Relaxed surfaces of Sc2Te3 (R-3c)

Miller indices refer to the conventional cell with roughly a = 7.2 Å, c = 20.2 Å. A slab's termination, or an adsorbate's site, needn't be the most stable one. Unless it was free, the lattice is the bulk crystal's, which may come from another functional.

A (0001) slab (8 Sc and 12 Te atoms), relaxed in r2SCAN:
20
Lattice="7.2722 0 0 -3.6361 6.2979 0 0 0 27.9703" pbc="T T F"
Te 4.827 0.035 8.922
Te 1.253 2.1 8.922
Te 4.828 4.163 8.922
Sc 0 0 10.361
Sc 0 4.199 10.361
Sc 3.636 2.099 10.474
Te -1.17 2.1 12.294
Te 2.403 4.235 12.294
Te -1.232 6.262 12.294
Sc 0 0 13.986
Sc 0 4.199 13.984
Te 1.17 2.099 15.677
Te -2.404 4.235 15.677
Te 1.233 6.262 15.677
Sc 3.636 2.099 17.497
Sc 0 0 17.609
Sc 0 4.199 17.61
Te 2.444 0.036 19.048
Te 6.019 2.099 19.048
Te 2.445 4.164 19.048
